Relaxed structures from a DFT study of an adlayer of PhEt on Ru(0001)

They can include metastable forms and reference structures, such as a clean host or a free molecule. Learned potentials proposed many of the starting structures, and made any amorphous part.

A slab (C16H20Ru100), relaxed in rev-vdW-DF2 with the first 50 atoms held:
136
Lattice="13.5531 0 0 -6.7765 11.7373 0 0 0 25" pbc="T T F"
Ru 0 1.565 6
Ru 2.711 1.565 6
Ru 5.421 1.565 6
Ru 8.132 1.565 6
Ru 10.842 1.565 6
Ru -1.355 3.912 6
Ru 1.355 3.912 6
Ru 4.066 3.912 6
Ru 6.777 3.912 6
Ru 9.487 3.912 6
Ru -2.711 6.26 6
Ru 0 6.26 6
Ru 2.711 6.26 6
Ru 5.421 6.26 6
Ru 8.132 6.26 6
Ru -4.066 8.607 6
Ru -1.355 8.607 6
Ru 1.355 8.607 6
Ru 4.066 8.607 6
Ru 6.776 8.607 6
Ru -5.421 10.955 6
Ru -2.711 10.955 6
Ru 0 10.955 6
Ru 2.711 10.955 6
Ru 5.421 10.955 6
Ru 1.355 0.782 8.138
Ru 4.066 0.782 8.138
Ru 6.777 0.782 8.138
Ru 9.487 0.782 8.138
Ru 12.198 0.782 8.138
Ru 0 3.13 8.138
Ru 2.711 3.13 8.138
Ru 5.421 3.13 8.138
Ru 8.132 3.13 8.138
Ru 10.843 3.13 8.138
Ru -1.355 5.477 8.138
Ru 1.355 5.477 8.138
Ru 4.066 5.477 8.138
Ru 6.777 5.477 8.138
Ru 9.487 5.477 8.138
Ru -2.711 7.825 8.138
Ru 0 7.825 8.138
Ru 2.711 7.825 8.138
Ru 5.421 7.825 8.138
Ru 8.132 7.825 8.138
Ru -4.066 10.172 8.138
Ru -1.355 10.172 8.138
Ru 1.355 10.172 8.138
Ru 4.066 10.172 8.138
Ru 6.777 10.172 8.138
Ru -0.003 6.258 10.246
Ru -0.003 1.564 10.287
Ru 2.713 1.569 10.281
Ru 5.422 1.566 10.267
Ru 8.127 1.569 10.276
Ru 10.843 1.565 10.279
Ru -1.351 3.918 10.274
Ru 1.351 3.915 10.277
Ru 4.067 3.913 10.268
Ru 6.778 3.908 10.276
Ru 9.486 3.913 10.262
Ru -2.704 6.26 10.274
Ru 2.716 6.267 10.273
Ru 5.423 6.263 10.284
Ru 8.132 6.258 10.279
Ru -4.067 8.607 10.283
Ru -1.356 8.603 10.276
Ru 1.361 8.607 10.273
Ru 4.073 8.608 10.277
Ru 6.777 8.606 10.264
Ru -5.419 10.957 10.278
Ru -2.706 10.955 10.278
Ru -0.002 10.957 10.267
Ru 2.708 10.956 10.279
Ru 5.422 10.955 10.26
Ru 1.388 0.811 12.33
Ru 4.068 0.783 12.34
Ru 6.775 0.782 12.34
Ru 9.457 0.804 12.328
Ru 12.188 0.81 12.327
Ru 2.737 3.111 12.334
Ru 5.418 3.126 12.34
Ru 8.133 3.127 12.34
Ru 10.808 3.099 12.326
Ru 4.09 5.434 12.324
Ru 6.78 5.438 12.331
Ru 9.45 5.461 12.327
Ru 2.728 7.83 12.323
Ru 8.163 7.807 12.321
Ru -4.024 10.183 12.329
Ru -1.358 10.205 12.334
Ru 1.325 10.214 12.32
Ru 0.001 3.085 12.351
Ru -1.4 5.443 12.414
Ru 1.384 5.465 12.373
Ru -2.749 7.852 12.352
Ru 0.003 7.854 12.366
Ru 4.015 10.198 12.43
Ru 6.829 10.199 12.423
Ru 5.437 7.775 12.454
C -0.185 4.761 14.44
C -1.346 6.934 14.421
C 1.101 5.425 14.52
C 1.13 6.861 14.505
C -0.083 7.636 14.513
C 4.729 8.167 14.537
C 3.986 9.43 14.522
C 6.872 9.441 14.519
C 4.694 10.675 14.511
C 6.155 10.679 14.507
C -1.43 5.491 14.551
C 6.164 8.155 14.567
H -0.211 3.694 14.719
H -2.251 7.505 14.693
H 2.05 7.355 14.829
H 1.944 4.877 14.949
H 10.008 5.344 14.898
H 7.913 6.953 14.944
H -0.072 8.64 14.944
H 2.973 9.431 14.932
H 7.893 9.449 14.911
H 4.187 11.561 14.902
H 6.658 11.571 14.89
H 10.872 3.805 14.998
H 6.39 6.063 15.044
H 4.227 7.292 14.963
C -2.608 4.876 15.268
C 6.867 7.027 15.299
C -2.515 5.035 16.791
C 6.851 7.238 16.82
H -2.48 6.098 17.076
H 7.344 8.183 17.095
H -1.607 4.551 17.183
H 5.819 7.273 17.201
H 10.167 4.578 17.283
H 7.376 6.418 17.33

A slab (C24H30Ru100), relaxed in rev-vdW-DF2 with the first 50 atoms held:
154
Lattice="13.5531 0 0 -6.7765 11.7373 0 0 0 25" pbc="T T F"
Ru 0 1.565 6
Ru 2.711 1.565 6
Ru 5.421 1.565 6
Ru 8.132 1.565 6
Ru 10.842 1.565 6
Ru -1.355 3.912 6
Ru 1.355 3.912 6
Ru 4.066 3.912 6
Ru 6.777 3.912 6
Ru 9.487 3.912 6
Ru -2.711 6.26 6
Ru 0 6.26 6
Ru 2.711 6.26 6
Ru 5.421 6.26 6
Ru 8.132 6.26 6
Ru -4.066 8.607 6
Ru -1.355 8.607 6
Ru 1.355 8.607 6
Ru 4.066 8.607 6
Ru 6.776 8.607 6
Ru -5.421 10.955 6
Ru -2.711 10.955 6
Ru 0 10.955 6
Ru 2.711 10.955 6
Ru 5.421 10.955 6
Ru 1.355 0.782 8.138
Ru 4.066 0.782 8.138
Ru 6.777 0.782 8.138
Ru 9.487 0.782 8.138
Ru 12.198 0.782 8.138
Ru 0 3.13 8.138
Ru 2.711 3.13 8.138
Ru 5.421 3.13 8.138
Ru 8.132 3.13 8.138
Ru 10.843 3.13 8.138
Ru -1.355 5.477 8.138
Ru 1.355 5.477 8.138
Ru 4.066 5.477 8.138
Ru 6.777 5.477 8.138
Ru 9.487 5.477 8.138
Ru -2.711 7.825 8.138
Ru 0 7.825 8.138
Ru 2.711 7.825 8.138
Ru 5.421 7.825 8.138
Ru 8.132 7.825 8.138
Ru -4.066 10.172 8.138
Ru -1.355 10.172 8.138
Ru 1.355 10.172 8.138
Ru 4.066 10.172 8.138
Ru 6.777 10.172 8.138
Ru -1.353 3.908 10.247
Ru 6.77 8.606 10.248
Ru -0.002 10.961 10.245
Ru -0.002 1.567 10.27
Ru 2.71 1.568 10.278
Ru 5.426 1.56 10.279
Ru 8.128 1.561 10.271
Ru 10.85 1.568 10.292
Ru 1.347 3.909 10.278
Ru 4.061 3.917 10.287
Ru 6.774 3.909 10.275
Ru 9.484 3.914 10.275
Ru 0.003 6.249 10.284
Ru -2.716 6.259 10.261
Ru 2.715 6.257 10.277
Ru 5.425 6.266 10.276
Ru 8.122 6.263 10.284
Ru -4.064 8.613 10.264
Ru -1.354 8.599 10.258
Ru 1.346 8.605 10.272
Ru 4.067 8.605 10.267
Ru -5.413 10.948 10.273
Ru 5.426 10.949 10.293
Ru -2.7 10.956 10.288
Ru 2.707 10.959 10.292
Ru 1.401 0.781 12.32
Ru 4.035 0.806 12.342
Ru 9.508 0.776 12.345
Ru 12.187 0.766 12.335
Ru 2.748 3.119 12.332
Ru 5.413 3.173 12.33
Ru 8.112 3.167 12.323
Ru 4.037 5.452 12.332
Ru 9.481 5.478 12.326
Ru -2.712 7.827 12.308
Ru -0.002 7.815 12.324
Ru 2.687 7.786 12.317
Ru -4.046 10.182 12.33
Ru 4.07 10.178 12.329
Ru 10.818 3.123 12.375
Ru 6.792 5.434 12.351
Ru -1.359 5.512 12.362
Ru 1.391 5.498 12.351
Ru 8.163 7.81 12.362
Ru -1.372 10.15 12.373
Ru 1.377 10.153 12.357
Ru 6.79 10.189 12.381
Ru 6.769 0.845 12.462
Ru 0.043 3.08 12.459
Ru 5.358 7.813 12.458
C 8.067 0.049 14.394
C -0.031 4.691 14.396
C 6.83 7.072 14.395
C 5.619 0.139 14.472
C -1.097 2.482 14.486
C 11.136 3.098 14.516
C -2.506 4.532 14.485
C -1.32 5.349 14.498
C 8.019 7.895 14.498
C 5.386 9.055 14.49
C 7.859 9.329 14.493
C -0.007 9.671 14.49
C 6.555 9.925 14.521
C 1.268 10.336 14.491
C -1.233 10.422 14.511
C 6.871 0.845 14.607
C 0.115 3.259 14.601
C 5.498 7.621 14.599
H 9.023 0.531 14.671
H 1.468 0.741 14.701
H 0.851 5.303 14.661
H 6.951 6.005 14.659
H 2.63 7.629 14.743
H 4.702 0.678 14.75
H 12.499 1.428 14.79
H 5.224 3.192 14.755
H 10.098 4.994 14.788
H -0.036 8.619 14.801
H 4.439 9.516 14.802
H -4.839 9.944 14.802
H 7.748 2.784 14.898
H 2.241 3.172 14.891
H 4.391 5.797 14.86
H -1.371 6.351 14.932
H 8.925 7.466 14.934
H 2.125 9.833 14.941
H 10.318 2.534 14.971
H -2.122 9.966 14.956
H 6.437 10.913 14.97
C 7.02 2.123 15.417
C 1.324 2.804 15.402
C 4.524 6.764 15.392
C 1.445 1.311 15.656
C 5.742 2.9 15.693
C 3.163 7.374 15.684
H 2.385 1.082 16.181
H 5.966 3.829 16.238
H 2.527 6.653 16.221
H 0.614 0.926 16.268
H 5.028 2.317 16.298
H 3.24 8.282 16.301
H 7.488 1.849 16.383
H 1.292 3.329 16.379
H 5.014 6.511 16.355

A slab (C24H30Ru100), relaxed in rev-vdW-DF2 with the first 50 atoms held:
154
Lattice="13.5531 0 0 -6.7765 11.7373 0 0 0 25" pbc="T T F"
Ru 0 1.565 6
Ru 2.711 1.565 6
Ru 5.421 1.565 6
Ru 8.132 1.565 6
Ru 10.842 1.565 6
Ru -1.355 3.912 6
Ru 1.355 3.912 6
Ru 4.066 3.912 6
Ru 6.777 3.912 6
Ru 9.487 3.912 6
Ru -2.711 6.26 6
Ru 0 6.26 6
Ru 2.711 6.26 6
Ru 5.421 6.26 6
Ru 8.132 6.26 6
Ru -4.066 8.607 6
Ru -1.355 8.607 6
Ru 1.355 8.607 6
Ru 4.066 8.607 6
Ru 6.776 8.607 6
Ru -5.421 10.955 6
Ru -2.711 10.955 6
Ru 0 10.955 6
Ru 2.711 10.955 6
Ru 5.421 10.955 6
Ru 1.355 0.782 8.138
Ru 4.066 0.782 8.138
Ru 6.777 0.782 8.138
Ru 9.487 0.782 8.138
Ru 12.198 0.782 8.138
Ru 0 3.13 8.138
Ru 2.711 3.13 8.138
Ru 5.421 3.13 8.138
Ru 8.132 3.13 8.138
Ru 10.843 3.13 8.138
Ru -1.355 5.477 8.138
Ru 1.355 5.477 8.138
Ru 4.066 5.477 8.138
Ru 6.777 5.477 8.138
Ru 9.487 5.477 8.138
Ru -2.711 7.825 8.138
Ru 0 7.825 8.138
Ru 2.711 7.825 8.138
Ru 5.421 7.825 8.138
Ru 8.132 7.825 8.138
Ru -4.066 10.172 8.138
Ru -1.355 10.172 8.138
Ru 1.355 10.172 8.138
Ru 4.066 10.172 8.138
Ru 6.777 10.172 8.138
Ru 9.492 3.912 10.247
Ru 2.71 6.263 10.243
Ru -2.713 10.955 10.244
Ru -0.003 1.563 10.278
Ru 2.714 1.557 10.287
Ru 5.428 1.566 10.26
Ru 8.143 1.567 10.286
Ru 10.841 1.573 10.279
Ru -1.358 3.912 10.269
Ru 1.366 3.909 10.275
Ru 4.063 3.906 10.262
Ru 6.774 3.917 10.263
Ru -2.71 6.251 10.292
Ru 0.006 6.26 10.293
Ru 5.413 6.264 10.287
Ru 8.127 6.26 10.275
Ru -4.064 8.609 10.269
Ru -1.36 8.608 10.291
Ru 1.357 8.607 10.267
Ru 4.065 8.602 10.277
Ru 6.777 8.61 10.276
Ru -5.415 10.953 10.277
Ru 0 10.96 10.275
Ru 2.714 10.954 10.276
Ru 5.42 10.956 10.289
Ru 1.318 0.799 12.349
Ru 6.786 0.786 12.328
Ru 12.229 0.752 12.335
Ru 0.025 3.09 12.32
Ru 2.715 3.113 12.33
Ru 5.422 3.135 12.309
Ru -1.351 5.489 12.335
Ru 6.768 5.487 12.33
Ru -2.693 7.806 12.341
Ru -0.006 7.821 12.34
Ru 8.092 7.824 12.32
Ru 1.375 10.211 12.317
Ru 4.077 10.214 12.331
Ru 6.737 10.161 12.332
Ru 9.483 0.737 12.353
Ru 4.077 0.815 12.375
Ru 8.101 3.116 12.361
Ru 1.341 5.456 12.373
Ru 4.091 5.458 12.366
Ru 9.479 5.501 12.377
Ru 5.466 7.843 12.352
Ru 2.707 7.885 12.429
Ru -4.11 10.142 12.424
Ru -1.327 10.161 12.365
Ru 10.907 3.117 12.46
C 9.464 2.382 14.396
C 3.964 7.089 14.428
C 1.507 7.173 14.436
C -2.803 9.482 14.435
C -4.065 11.596 14.434
C 3.944 0.619 14.515
C 8.255 3.176 14.496
C 10.857 4.4 14.489
C 8.379 4.613 14.486
C 2.663 4.975 14.492
C 9.669 5.243 14.519
C 3.943 5.64 14.506
C 1.437 5.724 14.512
C -1.546 10.203 14.508
C -1.583 11.644 14.485
C 10.781 2.963 14.602
C 2.761 7.883 14.566
C -4.082 10.153 14.561
H 1.783 0.385 14.714
H 9.369 1.313 14.662
H 0.092 3.009 14.714
H 4.912 7.586 14.702
H 0.596 7.721 14.729
H -2.774 8.418 14.723
H 6.102 0.442 14.788
H 2.625 3.923 14.802
H -1.758 4.884 14.795
H 7.508 5.209 14.788
H 11.899 1.155 14.906
H 7.359 2.727 14.933
H 3.915 1.62 14.953
H 4.798 5.127 14.953
H 0.55 5.275 14.96
H 9.755 6.235 14.97
H 8.271 8.424 14.989
H -0.683 9.709 14.96
H 1.945 9.818 15.011
H 3.708 9.764 14.982
H 7.385 9.949 15.013
C 2.813 9.196 15.309
C -5.208 9.484 15.312
C 11.768 2.137 15.41
C -0.424 2.763 15.668
H 0.229 2.06 16.206
H -0.499 3.682 16.27
H 11.291 1.912 16.385
C 2.836 9.003 16.831
C -5.027 9.567 16.833
H 3.718 8.422 17.14
H -4.092 9.08 17.149
H 1.94 8.463 17.174
H -4.989 10.615 17.167
H 2.87 9.974 17.348
H 7.692 9.074 17.355

A slab (C24H30Ru100), relaxed in rev-vdW-DF2 with the first 50 atoms held:
154
Lattice="13.5531 0 0 -6.7765 11.7373 0 0 0 25" pbc="T T F"
Ru 0 1.565 6
Ru 2.711 1.565 6
Ru 5.421 1.565 6
Ru 8.132 1.565 6
Ru 10.842 1.565 6
Ru -1.355 3.912 6
Ru 1.355 3.912 6
Ru 4.066 3.912 6
Ru 6.777 3.912 6
Ru 9.487 3.912 6
Ru -2.711 6.26 6
Ru 0 6.26 6
Ru 2.711 6.26 6
Ru 5.421 6.26 6
Ru 8.132 6.26 6
Ru -4.066 8.607 6
Ru -1.355 8.607 6
Ru 1.355 8.607 6
Ru 4.066 8.607 6
Ru 6.776 8.607 6
Ru -5.421 10.955 6
Ru -2.711 10.955 6
Ru 0 10.955 6
Ru 2.711 10.955 6
Ru 5.421 10.955 6
Ru 1.355 0.782 8.138
Ru 4.066 0.782 8.138
Ru 6.777 0.782 8.138
Ru 9.487 0.782 8.138
Ru 12.198 0.782 8.138
Ru 0 3.13 8.138
Ru 2.711 3.13 8.138
Ru 5.421 3.13 8.138
Ru 8.132 3.13 8.138
Ru 10.843 3.13 8.138
Ru -1.355 5.477 8.138
Ru 1.355 5.477 8.138
Ru 4.066 5.477 8.138
Ru 6.777 5.477 8.138
Ru 9.487 5.477 8.138
Ru -2.711 7.825 8.138
Ru 0 7.825 8.138
Ru 2.711 7.825 8.138
Ru 5.421 7.825 8.138
Ru 8.132 7.825 8.138
Ru -4.066 10.172 8.138
Ru -1.355 10.172 8.138
Ru 1.355 10.172 8.138
Ru 4.066 10.172 8.138
Ru 6.777 10.172 8.138
Ru 9.493 3.911 10.246
Ru 2.709 6.267 10.247
Ru -2.716 10.952 10.248
Ru -0.004 1.564 10.276
Ru 2.71 1.556 10.284
Ru 5.426 1.563 10.263
Ru 8.143 1.567 10.285
Ru 10.841 1.571 10.278
Ru -1.358 3.912 10.269
Ru 1.364 3.91 10.271
Ru 4.061 3.909 10.261
Ru 6.774 3.917 10.261
Ru -2.71 6.251 10.294
Ru 0.006 6.26 10.296
Ru 5.414 6.266 10.284
Ru 8.127 6.256 10.271
Ru -4.066 8.61 10.269
Ru -1.36 8.612 10.293
Ru 1.357 8.607 10.269
Ru 4.062 8.601 10.278
Ru 6.777 8.612 10.275
Ru -5.414 10.952 10.277
Ru 0 10.962 10.27
Ru 2.715 10.953 10.277
Ru 5.422 10.954 10.291
Ru 1.322 0.807 12.349
Ru 6.788 0.783 12.325
Ru 12.233 0.753 12.334
Ru 0.025 3.092 12.318
Ru 2.712 3.121 12.326
Ru 5.423 3.13 12.306
Ru -1.347 5.491 12.335
Ru 6.773 5.483 12.323
Ru -2.698 7.811 12.333
Ru -0.015 7.824 12.334
Ru 8.088 7.824 12.319
Ru 1.378 10.209 12.319
Ru 4.077 10.21 12.334
Ru 6.74 10.162 12.334
Ru 9.487 0.742 12.352
Ru 4.07 0.816 12.364
Ru 8.1 3.117 12.36
Ru 1.346 5.46 12.376
Ru 4.096 5.457 12.363
Ru 9.482 5.495 12.375
Ru 5.462 7.838 12.351
Ru -1.332 10.17 12.375
Ru 10.909 3.115 12.465
Ru 2.69 7.885 12.457
Ru -4.102 10.12 12.457
C 2.767 0.019 14.402
C 9.48 2.371 14.394
C 4.063 7.004 14.397
C 4.07 0.647 14.501
C 8.271 3.168 14.496
C 10.877 4.385 14.485
C 8.398 4.604 14.489
C 2.664 4.956 14.489
C 9.69 5.231 14.514
C 3.973 5.56 14.5
C 1.477 5.764 14.515
C 1.619 7.213 14.486
C -2.994 9.523 14.483
C -1.66 10.109 14.515
C -1.537 11.539 14.489
C 10.797 2.949 14.605
C 2.904 7.859 14.6
C -4.186 10.326 14.599
H 1.899 0.648 14.671
H 9.383 1.301 14.658
H 0.101 3.025 14.721
H 5.038 7.453 14.663
H 7.992 7.82 14.725
H 1.403 10.291 14.717
H 6.197 0.242 14.798
H 2.579 3.905 14.797
H -1.738 4.869 14.789
H 7.53 5.201 14.798
H 0.733 7.786 14.791
H -3.06 8.47 14.789
H 11.928 1.146 14.895
H 4.146 1.647 14.937
H 7.376 2.717 14.934
H 4.809 5.006 14.934
H 3.896 9.746 14.881
H 7.237 10.259 14.882
H 0.573 5.354 14.968
H 9.784 6.219 14.968
H -0.859 9.52 14.966
C 11.788 2.123 15.408
C 3.125 9.133 15.398
C -5.403 9.892 15.4
C -0.411 2.76 15.672
C 8.017 8.402 15.672
C 1.894 9.984 15.667
H 0.25 2.057 16.202
H 7.074 8.189 16.198
H 2.172 10.911 16.192
H -0.495 3.671 16.284
H 8.843 8.019 16.291
H 1.152 9.455 16.285
H 11.31 1.886 16.38
H 3.575 8.843 16.369
H -5.371 10.429 16.369

A slab (C24H30Ru100), relaxed in rev-vdW-DF2 with the first 50 atoms held:
154
Lattice="13.5531 0 0 -6.7765 11.7373 0 0 0 25" pbc="T T F"
Ru 0 1.565 6
Ru 2.711 1.565 6
Ru 5.421 1.565 6
Ru 8.132 1.565 6
Ru 10.842 1.565 6
Ru -1.355 3.912 6
Ru 1.355 3.912 6
Ru 4.066 3.912 6
Ru 6.777 3.912 6
Ru 9.487 3.912 6
Ru -2.711 6.26 6
Ru 0 6.26 6
Ru 2.711 6.26 6
Ru 5.421 6.26 6
Ru 8.132 6.26 6
Ru -4.066 8.607 6
Ru -1.355 8.607 6
Ru 1.355 8.607 6
Ru 4.066 8.607 6
Ru 6.776 8.607 6
Ru -5.421 10.955 6
Ru -2.711 10.955 6
Ru 0 10.955 6
Ru 2.711 10.955 6
Ru 5.421 10.955 6
Ru 1.355 0.782 8.138
Ru 4.066 0.782 8.138
Ru 6.777 0.782 8.138
Ru 9.487 0.782 8.138
Ru 12.198 0.782 8.138
Ru 0 3.13 8.138
Ru 2.711 3.13 8.138
Ru 5.421 3.13 8.138
Ru 8.132 3.13 8.138
Ru 10.843 3.13 8.138
Ru -1.355 5.477 8.138
Ru 1.355 5.477 8.138
Ru 4.066 5.477 8.138
Ru 6.777 5.477 8.138
Ru 9.487 5.477 8.138
Ru -2.711 7.825 8.138
Ru 0 7.825 8.138
Ru 2.711 7.825 8.138
Ru 5.421 7.825 8.138
Ru 8.132 7.825 8.138
Ru -4.066 10.172 8.138
Ru -1.355 10.172 8.138
Ru 1.355 10.172 8.138
Ru 4.066 10.172 8.138
Ru 6.777 10.172 8.138
Ru 0.004 1.561 10.281
Ru 2.713 1.566 10.263
Ru 5.423 1.573 10.26
Ru 8.129 1.566 10.275
Ru 10.843 1.562 10.275
Ru -1.357 3.919 10.279
Ru 1.354 3.917 10.275
Ru 4.068 3.906 10.261
Ru 6.773 3.907 10.279
Ru 9.49 3.915 10.275
Ru -2.703 6.257 10.261
Ru -0.007 6.261 10.261
Ru 2.711 6.261 10.278
Ru 5.417 6.255 10.277
Ru 8.134 6.265 10.28
Ru -4.067 8.606 10.286
Ru -1.357 8.604 10.262
Ru 1.361 8.606 10.277
Ru 4.071 8.612 10.26
Ru 6.774 8.609 10.264
Ru 5.414 10.95 10.26
Ru -5.422 10.959 10.287
Ru -2.707 10.954 10.286
Ru -0.006 10.953 10.282
Ru 2.717 10.952 10.279
Ru 1.35 0.795 12.321
Ru 6.801 0.759 12.317
Ru 9.461 0.805 12.323
Ru 12.206 0.81 12.316
Ru -0.021 3.106 12.312
Ru 8.168 3.141 12.325
Ru 10.841 3.095 12.324
Ru 1.361 5.494 12.309
Ru 4.049 5.471 12.312
Ru 6.811 5.467 12.313
Ru 9.458 5.47 12.317
Ru 2.728 7.813 12.312
Ru 8.127 7.813 12.317
Ru -4.064 10.171 12.311
Ru -1.34 10.169 12.321
Ru 1.347 10.202 12.313
Ru 4.07 0.74 12.437
Ru 2.657 3.154 12.434
Ru -2.748 7.846 12.445
Ru 5.431 7.765 12.433
Ru 0.051 7.855 12.431
Ru 6.815 10.191 12.439
Ru 5.477 3.143 12.452
Ru -1.363 5.423 12.453
Ru 4.024 10.21 12.456
C 3.362 1.111 14.522
C 4.794 1.149 14.524
C 2.603 2.362 14.52
C 3.296 3.616 14.513
C 4.76 3.644 14.512
C -0.575 5.793 14.514
C -2.75 7.017 14.528
C 0.137 7.073 14.513
C 4.705 8.086 14.514
C 6.137 8.109 14.521
C -2.062 8.275 14.525
C -0.6 8.302 14.52
C 3.952 9.342 14.514
C 6.844 9.389 14.524
C 6.099 10.613 14.525
C 5.523 2.426 14.564
C -2.012 5.746 14.565
C 4.63 10.61 14.565
H 2.867 0.226 14.932
H 5.326 0.28 14.924
H 1.587 2.333 14.924
H 2.781 4.492 14.919
H 5.237 4.545 14.916
H -0.036 4.928 14.917
H -3.767 6.994 14.931
H 1.154 7.078 14.915
H 4.201 7.202 14.917
H 6.668 7.241 14.924
H -2.578 9.147 14.937
H -0.113 9.195 14.921
H 2.934 9.307 14.921
H 7.859 9.4 14.932
H 6.589 11.507 14.926
H 9.675 0.059 15.047
H 11.182 0.977 14.977
H 7.458 1.571 14.98
H 7.416 3.336 15.038
H 11.377 3.651 15.037
H 9.83 4.502 14.979
C 10.747 0.017 15.314
C 6.844 2.429 15.311
C 10.88 4.601 15.311
C 6.646 2.371 16.832
C -2.624 4.799 16.833
C 4.13 11.616 16.834
H 6.097 1.463 17.127
H -3.133 5.729 17.129
H 5.192 11.597 17.123
H 6.073 3.241 17.19
H -1.584 4.856 17.191
H 3.666 10.686 17.197
H 10.43 0.724 17.354
H 7.616 2.364 17.352
H 10.435 3.963 17.35

A slab (C32H40Ru100), relaxed in rev-vdW-DF2 with the first 50 atoms held:
172
Lattice="13.5531 0 0 -6.7765 11.7373 0 0 0 25" pbc="T T F"
Ru 0 1.565 6
Ru 2.711 1.565 6
Ru 5.421 1.565 6
Ru 8.132 1.565 6
Ru 10.842 1.565 6
Ru -1.355 3.912 6
Ru 1.355 3.912 6
Ru 4.066 3.912 6
Ru 6.777 3.912 6
Ru 9.487 3.912 6
Ru -2.711 6.26 6
Ru 0 6.26 6
Ru 2.711 6.26 6
Ru 5.421 6.26 6
Ru 8.132 6.26 6
Ru -4.066 8.607 6
Ru -1.355 8.607 6
Ru 1.355 8.607 6
Ru 4.066 8.607 6
Ru 6.776 8.607 6
Ru -5.421 10.955 6
Ru -2.711 10.955 6
Ru 0 10.955 6
Ru 2.711 10.955 6
Ru 5.421 10.955 6
Ru 1.355 0.782 8.138
Ru 4.066 0.782 8.138
Ru 6.777 0.782 8.138
Ru 9.487 0.782 8.138
Ru 12.198 0.782 8.138
Ru 0 3.13 8.138
Ru 2.711 3.13 8.138
Ru 5.421 3.13 8.138
Ru 8.132 3.13 8.138
Ru 10.843 3.13 8.138
Ru -1.355 5.477 8.138
Ru 1.355 5.477 8.138
Ru 4.066 5.477 8.138
Ru 6.777 5.477 8.138
Ru 9.487 5.477 8.138
Ru -2.711 7.825 8.138
Ru 0 7.825 8.138
Ru 2.711 7.825 8.138
Ru 5.421 7.825 8.138
Ru 8.132 7.825 8.138
Ru -4.066 10.172 8.138
Ru -1.355 10.172 8.138
Ru 1.355 10.172 8.138
Ru 4.066 10.172 8.138
Ru 6.777 10.172 8.138
Ru 1.359 3.916 10.246
Ru -0.007 6.252 10.249
Ru 0.015 1.553 10.268
Ru 2.715 1.561 10.265
Ru 5.43 1.564 10.287
Ru 8.121 1.565 10.255
Ru 10.856 1.56 10.267
Ru -1.351 3.912 10.263
Ru 4.079 3.919 10.275
Ru 6.767 3.914 10.28
Ru 9.483 3.92 10.251
Ru -2.708 6.26 10.254
Ru 2.714 6.255 10.286
Ru 5.419 6.26 10.25
Ru 8.135 6.268 10.287
Ru -4.059 8.607 10.298
Ru -1.354 8.599 10.27
Ru 1.353 8.594 10.294
Ru 4.07 8.615 10.272
Ru 6.779 8.619 10.281
Ru -5.42 10.959 10.29
Ru -2.712 10.955 10.267
Ru -0.009 10.955 10.263
Ru 2.711 10.951 10.267
Ru 5.418 10.951 10.255
Ru 4.085 0.795 12.316
Ru 12.205 0.814 12.297
Ru 0.009 3.114 12.294
Ru 5.422 3.11 12.348
Ru 8.158 3.141 12.301
Ru 10.864 3.122 12.281
Ru 2.682 3.151 12.299
Ru 1.341 5.448 12.308
Ru 9.494 5.453 12.307
Ru 2.707 7.808 12.316
Ru 8.142 7.819 12.317
Ru -1.362 10.185 12.308
Ru 6.809 0.784 12.405
Ru 9.536 0.84 12.361
Ru -1.376 5.377 12.422
Ru 4.017 5.447 12.435
Ru 6.806 5.465 12.379
Ru 0.031 7.793 12.433
Ru 5.411 7.838 12.36
Ru 1.355 10.141 12.369
Ru -4.064 10.163 12.43
Ru 4.027 10.204 12.397
Ru 6.767 10.204 12.441
Ru 1.4 0.836 12.456
Ru -2.722 7.807 12.452
C 5.413 4.613 14.389
C 10.083 0.427 14.475
C 2.332 0.553 14.506
C 7.541 0.62 14.504
C 8.886 1.211 14.463
C 6.637 5.371 14.523
C -2.122 5.544 14.522
C -0.686 5.484 14.484
C 0.111 6.703 14.47
C 4.069 6.67 14.47
C 6.553 6.801 14.486
C -2.778 6.856 14.505
C 5.275 7.481 14.484
C -0.54 7.971 14.543
C -1.994 8.055 14.539
C -4.747 9.819 14.539
C 1.962 10.098 14.478
C 3.304 10.698 14.464
C -3.875 10.949 14.523
C 0.767 10.898 14.452
C 6.823 11.327 14.519
C 0.912 0.761 14.589
H 5.457 3.542 14.649
C 4.116 5.238 14.571
C 7.362 10.007 14.552
H 10.996 0.937 14.8
H 8.966 2.253 14.796
H 3.148 7.165 14.807
H 7.438 7.361 14.803
H -0.168 10.449 14.796
H 2.977 1.363 14.864
H 11.094 3.449 14.896
H -0.213 4.58 14.877
H 7.52 4.888 14.948
H 1.124 6.642 14.877
H -3.787 6.886 14.933
H 1.887 9.083 14.879
H -2.857 10.854 14.912
H 5.809 11.455 14.901
H -0.643 2.176 15.016
H 3.08 3.426 14.982
H 9.635 4.445 14.961
H 5.189 8.45 14.977
H -4.377 8.883 14.958
H -2.418 8.939 15.013
H 0.993 2.836 15.114
H 2.078 4.866 15.14
H -0.009 8.755 15.072
H 6.773 9.243 15.051
H 4.046 10.211 15.117
C 10.703 4.427 15.244
H 5.555 0.946 15.308
C 0.385 1.951 15.357
H 6.651 2.328 15.446
C 3.083 4.469 15.351
C 6.598 1.232 15.534
C 10.843 4.535 16.768
C 0.394 1.704 16.872
C 3.359 4.493 16.86
C 6.961 0.833 16.973
H -0.242 0.845 17.138
H 4.341 4.05 17.087
H -1.652 4.502 17.069
H -3.134 5.483 17.136
H 0.101 11.482 17.12
H 7.997 1.122 17.21
H 1.414 1.488 17.226
H 3.359 5.526 17.242
H 10.317 3.709 17.271
H 0.021 2.583 17.419
H 2.593 3.925 17.411
H 6.296 1.325 17.698
